Relaxed structures: amorphous W61N24B15

A learned potential made each cell by melting and quenching, and DFT then relaxed it at 0 K.

A cell of the glass, with its volume free (B15N23W60), relaxed in r2SCAN:
98
Lattice="10.7408 0 0 0 10.7408 0 0 0 10.7408" pbc="T T T"
N 2.66 2.765 0.055
B 7.635 1.579 0.31
W 5.126 0.291 0.37
W 4.65 6.127 0.368
W 9.144 7.433 0.501
W 6.297 3.376 0.604
N 3.48 9.881 0.659
W 10.415 4.769 0.917
W 8.357 10.275 0.977
N 6.479 5.257 1.128
W 1.02 2.273 1.209
W 1.118 7.246 1.203
N 3.547 4.671 1.26
W 3.893 2.557 1.684
W 9.108 2.259 1.842
W 1.867 10.442 1.781
W 6.778 6.961 1.964
B 10.111 0.309 2.078
W 3.792 8.748 2.383
W 6.661 1.493 2.486
N 5.638 3.281 2.602
B 8.338 8.542 2.611
W 2.079 4.886 2.659
W 6.265 9.55 2.663
W 10.437 8.988 2.836
B 2.314 7.143 2.948
W 9.221 6.404 3.013
W 7.413 4.473 3.429
W 10.397 3.96 3.52
B 5.367 7.633 3.478
W 3.058 0.991 3.794
W 0.403 1.23 3.783
B 5.798 6.025 3.754
W 4.432 3.937 4.108
W 8.42 10.648 4.181
N 7.262 1.607 4.305
W 3.699 6.519 4.394
W 0.684 6.602 4.462
W 2.031 8.925 4.589
N 6.623 9.811 4.71
W 7.374 7.832 4.776
N 0.059 8.6 4.776
N 3.174 2.607 5.019
W 4.583 9.908 5
N 0.395 2.85 5.129
N 9.988 0.497 5.155
W 1.917 4.319 5.307
B 8.097 3.882 5.524
W 9.026 5.791 5.745
N 3.674 8.168 5.666
W 6.158 5.337 5.805
B 2.639 10.689 5.786
N 5.269 0.86 6.14
W 7.125 1.941 6.225
B 3.837 5.09 6.206
N 6.034 7.34 6.23
W 1.793 1.833 6.454
B 8.513 8.988 6.527
B 0.434 5.669 6.602
W 4.444 2.96 6.673
W 10.369 7.968 6.717
W 10.042 3.464 6.809
W 2.44 6.851 6.753
W 6.658 10.023 6.799
W 9.289 0.422 7.002
W 4.716 8.314 7.549
W 1.566 9.837 7.464
W 4.006 0.365 7.69
W 7.37 4.109 7.713
W 7.44 7.193 7.658
N 0.444 0.71 7.871
W 1.932 4.325 7.941
B 8.67 2.213 8.021
N 6.025 2.523 8.031
W 4.698 5.378 8.207
N 2.711 8.33 8.283
W 9.893 5.536 8.592
N 0.072 8.836 8.636
W 8.775 9.246 8.858
B 5.48 9.978 8.888
W 6.958 0.985 9.054
W 1.105 7.15 9.134
W 1.84 1.59 9.171
W 4.252 2.771 9.327
B 5.424 7.151 9.259
B 0.232 3.517 9.418
N 3.666 0.872 9.619
W 9.79 1.077 9.715
N 5.283 4.487 9.917
W 7.047 5.696 9.924
W 8.731 3.406 9.979
W 3.631 8.395 10.143
W 6.606 8.658 10.288
N 8.959 5.505 10.473
N 2.575 6.68 10.529
W 2.038 4.714 10.562
W 0.15 9.396 10.614
N 0.918 0.563 10.728

A cell of the glass, with its volume free (B15N25W62), relaxed in r2SCAN:
102
Lattice="10.9827 0 0 0 10.9827 0 0 0 10.9827" pbc="T T T"
B 5.836 1.687 0.429
W 7.137 5.655 0.373
W 5.24 3.829 0.708
W 2.828 7.707 0.749
W 7.46 0.083 0.82
B 8.953 7.918 0.921
W 9.757 5.684 1.057
B 0.4 4.142 1.174
W 4.415 10.217 1.245
W 6.753 8.447 1.392
W 1.725 10.409 1.359
W 1.098 2.024 1.467
W 2.691 3.957 1.452
W 0.139 8.067 1.661
W 7.403 2.638 1.773
N 8.368 4.427 1.834
N 4.467 8.294 1.865
N 5.602 5.468 1.982
W 10.019 0.612 2.287
N 6.26 10.235 2.352
W 4.406 1.734 2.451
W 1.084 5.893 2.696
W 8.879 9.241 2.803
W 10.032 3.556 2.901
B 1.23 0.652 3.212
N 2.745 4.701 3.341
W 7.306 5.372 3.266
W 5.13 7.021 3.314
W 2.707 8.281 3.329
B 7.427 7.57 3.415
W 7.102 0.786 3.558
W 4.743 4.278 3.603
N 9.168 1.583 3.809
W 0.477 9.577 3.858
W 2.244 2.775 4.041
W 3.268 10.849 4.12
N 5.169 0.561 4.15
W 9.757 6.65 4.173
W 6.337 9.168 4.534
N 8.055 10.217 4.562
N 0.654 6.095 4.746
N 4.251 8.909 4.675
B 8.814 4.736 4.826
W 10.94 1.229 4.931
W 2.693 5.989 4.987
B 5.086 5.869 5.249
W 4.739 2.132 5.279
N 6.842 2.12 5.347
W 0.064 4.288 5.354
W 8.791 2.705 5.474
W 9.327 9.078 5.533
W 7.201 6.964 5.562
N 10.789 10.397 5.683
N 1.185 2.42 5.835
W 6.576 4.218 5.772
N 9.183 7.23 6.208
W 2.684 9.069 6.155
W 2.499 0.879 6.402
N 6.558 8.775 6.6
W 4.847 7.635 6.665
W 4.214 4.859 7.04
N 2.162 5.614 6.993
W 8.851 5.394 7.073
W 1.975 3.526 7.279
W 6.991 1.775 7.356
B 6.44 5.839 7.409
N 8.912 9.932 7.353
B 7.408 9.492 7.676
W 10.968 9.949 7.736
W 10.038 2.572 7.846
W 4.434 2.17 7.919
N 1.807 8.815 7.986
N 6.835 10.903 7.977
W 0.345 5.278 8.215
W 2.682 6.989 8.37
W 2.925 10.541 8.635
B 2.374 1.839 8.735
W 8.814 0.392 8.815
W 6.461 4.047 8.805
B 7.515 6.058 8.94
N 10.451 8.574 9.043
N 7.435 8.797 9.074
B 8.18 2.476 9.169
W 5.151 6.382 9.259
W 9.051 4.407 9.629
B 6.933 7.552 9.598
W 5.78 0.3 9.657
W 0.746 0.616 9.736
W 3.558 4.196 9.723
W 9.195 7.351 9.819
B 5.3 2.457 9.95
W 1 3.242 9.969
W 1.21 8.86 10.05
N 10.459 5.868 10.051
B 7.76 9.703 10.149
N 3.35 6.305 10.251
N 4.123 10.497 10.283
W 3.378 1.528 10.755
W 1.401 5.786 10.771
N 6.052 7.409 10.795
W 9.655 2.028 10.877
W 9.879 9.969 10.942

A cell of the glass, with its volume free (B15N23W60), relaxed in r2SCAN:
98
Lattice="10.7094 0 0 0 10.7094 0 0 0 10.7094" pbc="T T T"
N 7.413 4.12 0.045
W 2.382 6.509 0.09
W 3.466 9.394 0.146
W 5.527 0.654 0.249
B 10.636 5.79 0.172
W 8.581 10.287 0.234
N 1.608 8.406 0.462
W 5.415 3.714 0.616
B 0.723 0.346 0.706
N 2.207 0.434 0.724
B 4.642 7.04 0.738
B 10.301 3.829 0.778
N 2.509 4.581 0.849
N 9.341 8.563 0.823
N 5.206 5.697 1.205
W 8.187 2.579 1.411
W 8.813 5.317 1.508
N 7.016 9.397 1.472
N 6.166 2.079 1.649
W 0.116 7.645 1.751
W 0.988 5.157 2.138
W 8.014 7.713 2.204
W 1.545 1.811 2.306
W 2.777 8.001 2.35
W 3.584 0.089 2.509
W 3.671 5.034 2.484
W 5.401 8.673 2.493
W 6.754 0.411 2.629
W 9.927 0.598 2.557
N 0.046 9.489 2.707
W 6.433 5.63 2.824
W 10.132 3.345 3.152
B 7.954 3.969 3.27
W 5.714 2.962 3.474
B 1.871 3.602 3.728
N 8.372 10.555 3.765
W 1.456 10.011 4.021
B 3.703 3.614 4.08
W 9.515 8.655 4.136
B 3.792 9.26 4.148
W 9.371 5.896 4.18
B 0.704 4.826 4.384
W 4.108 7.03 4.43
W 8.312 1.831 4.485
W 1.147 7.087 4.483
B 4.982 4.957 4.553
W 2.893 1.742 4.732
W 6.777 7.173 4.851
W 5.049 0.353 4.96
W 0.269 1.873 5.183
W 7.175 4.404 5.361
W 7.358 9.898 5.376
W 2.694 4.989 5.459
N 1.53 8.799 5.694
N 9.082 4.902 5.952
B 8.425 7.976 6.065
W 4.647 3.354 6.158
W 4.804 8.691 6.331
W 6.657 1.76 6.65
W 0.295 5.114 6.656
W 10.477 8.31 6.695
N 0.297 3.077 6.811
W 5.289 5.982 6.751
W 2.445 10.502 6.782
W 9.481 0.397 6.89
W 2.517 7.464 6.897
B 4.072 1.327 6.992
W 9.005 3.127 7.093
W 8.153 6.122 7.333
N 7.405 10.677 7.261
W 2.152 2.65 7.47
N 0.432 10.223 7.518
B 6.652 4.062 7.577
B 6.399 7.543 8.091
W 8.045 8.96 8.078
W 5.401 10.44 8.223
W 3.275 4.935 8.295
N 9.282 1.548 8.509
B 3.347 9.372 8.456
W 0.405 6.574 8.739
W 5.008 2.618 8.759
N 2.424 6.771 8.803
N 9.949 8.304 8.792
W 4.365 7.466 9.037
W 1.11 9.299 9.094
N 1.334 2.168 9.32
W 7.596 2.504 9.333
W 2.977 0.895 9.434
W 6.373 5.528 9.361
W 9.121 4.642 9.575
N 4.568 4.432 9.699
N 6.837 10.346 9.766
W 1.29 4 10.094
W 8.723 7.24 10.15
W 10.139 1.894 10.323
N 10.616 10.524 10.327
W 6.347 8.448 10.464
N 4.175 2.102 10.623

A cell of the glass, with its volume free (B15N25W62), relaxed in r2SCAN:
102
Lattice="10.9235 0 0 0 10.9235 0 0 0 10.9235" pbc="T T T"
W 0.261 3.576 0.185
N 6.724 2.917 0.408
W 3.961 7.16 0.36
W 0.502 0.59 0.457
N 2.613 0.793 0.503
B 1.805 7.985 0.458
N 6.131 6.397 0.577
N 5.854 0.275 0.722
W 0.915 6.069 0.879
N 3.935 3.807 0.984
W 8.107 6.723 0.968
W 9.071 9.862 1.011
W 2.316 2.615 1.603
W 9.423 1.851 1.69
B 7.595 3.055 1.661
W 4.923 9.481 1.662
W 5.395 2.792 1.913
W 0.427 9.193 2.113
W 7.024 0.159 2.33
W 2.832 10.788 2.33
B 0.181 3.15 2.359
W 3.513 5.136 2.381
W 9.197 4.602 2.452
W 5.801 7.138 2.514
W 2.696 7.91 2.615
N 3.918 1.694 2.682
B 6.962 4.181 2.764
N 1.641 6.066 2.771
B 8.203 6.578 3.224
W 8.524 8.755 3.344
W 0.85 1.168 3.353
W 10.648 6.918 3.374
B 6.242 9.305 3.48
B 5.467 4.278 3.589
W 9.447 0.165 3.818
W 1.163 4.387 3.83
W 4.937 0.534 4.029
W 7.427 2.266 3.99
W 3.375 3.01 4.175
W 9.999 2.855 4.392
N 3.254 7.195 4.375
W 7.474 5.006 4.715
W 0.514 9.373 4.846
B 8.826 7.012 4.877
W 4.352 8.945 4.852
W 4.625 5.788 5.014
W 6.693 7.662 5.071
B 1.362 2.486 5.17
N 0.552 7.361 5.296
W 7.004 10.583 5.273
W 2.575 0.42 5.507
B 8.707 1.234 5.644
N 4.179 1.775 5.599
W 10.355 5.519 5.696
W 5.626 3.181 5.804
N 2.417 9.392 5.754
W 9.072 9.314 6.143
B 0.287 3.446 6.25
W 2.395 7.361 6.25
W 10.895 1.099 6.254
B 7.151 1.67 6.386
W 8.58 3.403 6.556
N 3.44 5.664 6.709
B 6.566 4.973 6.913
W 8.079 6.607 7.073
W 5.084 0.858 7.212
W 1.543 4.981 7.337
W 10.825 7.639 7.338
W 5.046 7.029 7.438
W 6.218 9.33 7.565
B 2.565 0.742 7.658
W 3.377 9.424 7.657
W 8.475 0.392 7.814
W 4.588 4.444 7.988
N 10.296 1.006 8.182
W 6.845 2.956 8.425
W 0.166 9.989 8.424
W 10.916 2.982 8.476
N 9.053 3.744 8.561
N 6.787 7.447 8.597
N 2.034 10.717 8.69
W 8.574 8.636 8.811
W 10.056 5.686 9.023
N 5.846 1.442 9.084
W 1.971 7.154 9.155
N 7.358 10.254 9.205
N 3.944 3.18 9.298
N 3.952 6.295 9.323
B 1.088 4.979 9.544
W 2.863 1.69 9.566
W 6.341 5.773 9.58
W 5.141 10.637 9.759
N 0.865 1.975 9.917
N 8.258 5.748 10.068
W 3.059 4.694 10.35
W 10.795 8.326 10.365
W 2.703 9.731 10.416
W 8.485 3.774 10.508
W 7.536 1.067 10.557
N 4.691 8.877 10.658
N 8.685 8.305 10.807
N 9.444 0.652 10.901

A cell of the glass, with its volume free (B15N23W60), relaxed in r2SCAN:
98
Lattice="10.7438 0 0 0 10.7438 0 0 0 10.7438" pbc="T T T"
N 1.443 6.868 0.044
N 0.974 3.116 0.11
N 7.429 4.221 0.346
B 5.5 7.742 0.268
N 9.101 2.083 0.434
N 5.577 0.733 0.652
W 9.021 5.771 0.735
W 7.616 0.73 0.843
W 1.342 4.974 0.755
W 3.554 6.764 0.824
N 0.871 0.655 0.862
W 6.058 5.501 1.094
W 7.466 8.121 1.221
N 2.825 2.16 1.338
N 2.849 8.717 1.251
W 4.561 9.75 1.456
B 9.061 9.803 1.582
W 1.096 7.723 1.763
W 0.836 2.307 1.986
W 8.122 3.303 2.003
W 3.891 3.787 1.969
W 0.502 10.372 2.56
W 5.926 1.435 2.68
B 5.982 3.766 2.745
N 1.791 4.186 2.725
W 3.099 0.907 2.827
W 5.376 7.625 2.886
W 10.652 5.198 3.031
W 9.479 7.863 2.956
N 9.913 3.104 3.069
W 7.586 5.845 3.234
W 2.804 6.001 3.227
W 7.318 9.829 3.242
W 2.777 8.855 3.511
W 9.111 1.213 3.562
B 9.515 9.842 3.709
B 0.714 7.099 3.909
B 6.653 3.025 4.22
W 5.17 5.044 4.442
W 4.85 10.108 4.49
W 2.172 3.494 4.598
W 8.857 3.963 4.657
W 4.417 2.265 4.829
W 0.515 9.061 5.014
W 1.866 0.785 5.15
W 6.969 7.645 5.061
W 4.215 7.403 5.318
N 6.951 9.716 5.295
W 9.545 6.521 5.355
N 8.797 1.069 5.491
B 7.369 5.475 5.519
W 6.678 1.03 5.561
W 1.693 6.464 5.702
N 0.919 2.405 5.777
W 8.94 9.784 5.879
N 3.898 5.576 6.16
B 3.962 0.6 6.295
N 8.935 3.333 6.53
W 6.74 3.494 6.515
W 0.21 4.176 6.454
W 2.915 9.323 6.669
B 4.924 1.959 7.035
B 7.87 6.396 6.99
W 3.682 3.915 7.081
W 5.879 9.38 7.084
W 5.621 5.96 7.323
N 6.975 7.56 7.282
N 4.459 7.893 7.276
W 9.185 1.475 7.448
N 0.855 5.895 7.53
W 0.171 8.066 7.47
B 8.964 3.957 7.835
W 0.855 10.615 8.079
W 6.613 1.186 8.379
W 8.641 9.746 8.419
W 3.948 0.393 8.523
W 9.699 5.884 8.497
B 4.798 2.576 8.715
B 1.965 8.718 8.713
N 10.69 1.571 8.786
B 7.961 2.743 8.804
N 2.624 4.293 8.821
N 9.271 7.838 8.854
W 2.078 6.278 9.094
W 7.305 4.709 9.166
W 4.123 8.191 9.172
W 7.257 7.291 9.324
N 2.334 0.851 9.474
W 4.493 4.96 9.577
W 9.977 3.18 9.698
W 6.136 9.848 9.924
W 2.944 2.718 10.111
N 10.493 5.076 10.172
W 10.042 0.35 10.435
B 8.275 9.672 10.586
W 5.809 2.736 10.735
W 10.058 8.387 10.66
W 1.884 9.983 10.681

A cell of the glass, with its volume free (B15N25W62), relaxed in r2SCAN:
102
Lattice="10.8171 0 0 0 10.8171 0 0 0 10.8171" pbc="T T T"
W 6.38 5.493 0.002
N 10.513 2.763 0.19
W 9.049 4.379 0.441
B 10.596 7.593 0.39
N 6.904 8.923 0.409
W 10.09 9.746 0.44
W 8.422 7.379 0.533
N 4.266 7.25 0.783
N 7.006 1.252 0.906
W 3.65 9.084 0.924
W 3.084 4.376 1.007
W 9.146 1.537 1.31
W 5.913 3.12 1.394
W 1.328 0.093 1.584
N 1.656 5.871 1.717
W 5.354 0.313 1.801
W 0.624 3.507 1.866
W 6.011 7.523 1.851
N 7.982 3.302 1.988
W 10.351 6.069 2.049
W 1.207 8.205 2.005
W 3.329 1.872 2.052
W 7.798 9.742 2.153
B 9.689 8.325 2.343
B 5.309 5.27 2.366
W 3.512 6.668 2.539
N 0.204 1.491 2.613
W 7.558 5.206 2.598
B 3.212 10.503 2.721
N 2.449 3.48 2.83
N 8.453 0.618 3.226
W 10.232 10.373 3.249
B 5.463 2.006 3.424
B 6.621 8.691 3.713
W 4.454 8.947 3.72
W 8.202 2.577 3.848
N 2.239 7.698 3.825
W 8.341 7.323 3.899
W 4.181 3.981 3.984
W 10.021 4.694 4.217
W 6.6 0.134 4.341
W 1.264 2.794 4.415
W 0.182 7.749 4.452
W 1.876 9.841 4.521
W 5.629 6.261 4.565
W 3.893 0.971 4.737
N 9.987 2.658 4.729
N 1.735 0.948 4.889
B 7.859 4.809 4.889
N 2.434 4.374 5.154
N 10.636 9.647 5.168
N 0.408 5.905 5.295
W 2.636 6.426 5.432
W 6.195 2.966 5.512
N 4.314 7.669 5.473
N 7.943 10.415 5.789
N 5.16 10.563 5.832
B 7.328 7.353 6.165
B 4.908 4.86 6.259
W 9.452 6.388 6.333
W 9.191 3.374 6.508
W 3.403 3.175 6.56
W 0.914 4.447 6.597
W 9.19 8.996 6.612
W 3.703 9.353 6.617
W 1.846 0.878 6.9
W 1.041 8.96 6.911
W 7.136 5.064 7.014
W 6.543 9.421 6.958
W 7.916 1.047 7.13
W 5.049 7.001 7.303
N 9.841 1.585 7.435
W 4.92 1.019 7.486
B 3.73 5.261 7.548
W 1.898 6.617 8.006
N 7.64 3.123 8.058
W 5.414 3.665 8.302
B 3.029 1.916 8.457
W 7.553 7.191 8.498
W 10.734 0.021 8.613
B 6.517 0.077 8.572
B 3.228 8.36 8.568
N 0.883 4.813 8.696
W 9.745 5.287 8.695
W 10.147 7.914 8.964
W 2.67 4.035 9.077
W 9.52 2.5 9.23
W 2.953 10.563 9.16
N 5.762 7.078 9.425
W 5.304 9.116 9.385
W 7.985 9.6 9.546
W 7.126 1.743 9.774
W 3.886 6.431 9.794
N 8.208 5.69 10.004
B 9.076 0.55 10.147
W 1.552 8.544 10.082
W 4.289 1.912 10.333
B 4.689 4.183 10.335
N 1.068 10.756 10.32
W 1.614 2.001 10.368
W 1.03 5.873 10.571
N 4.552 10.607 10.647
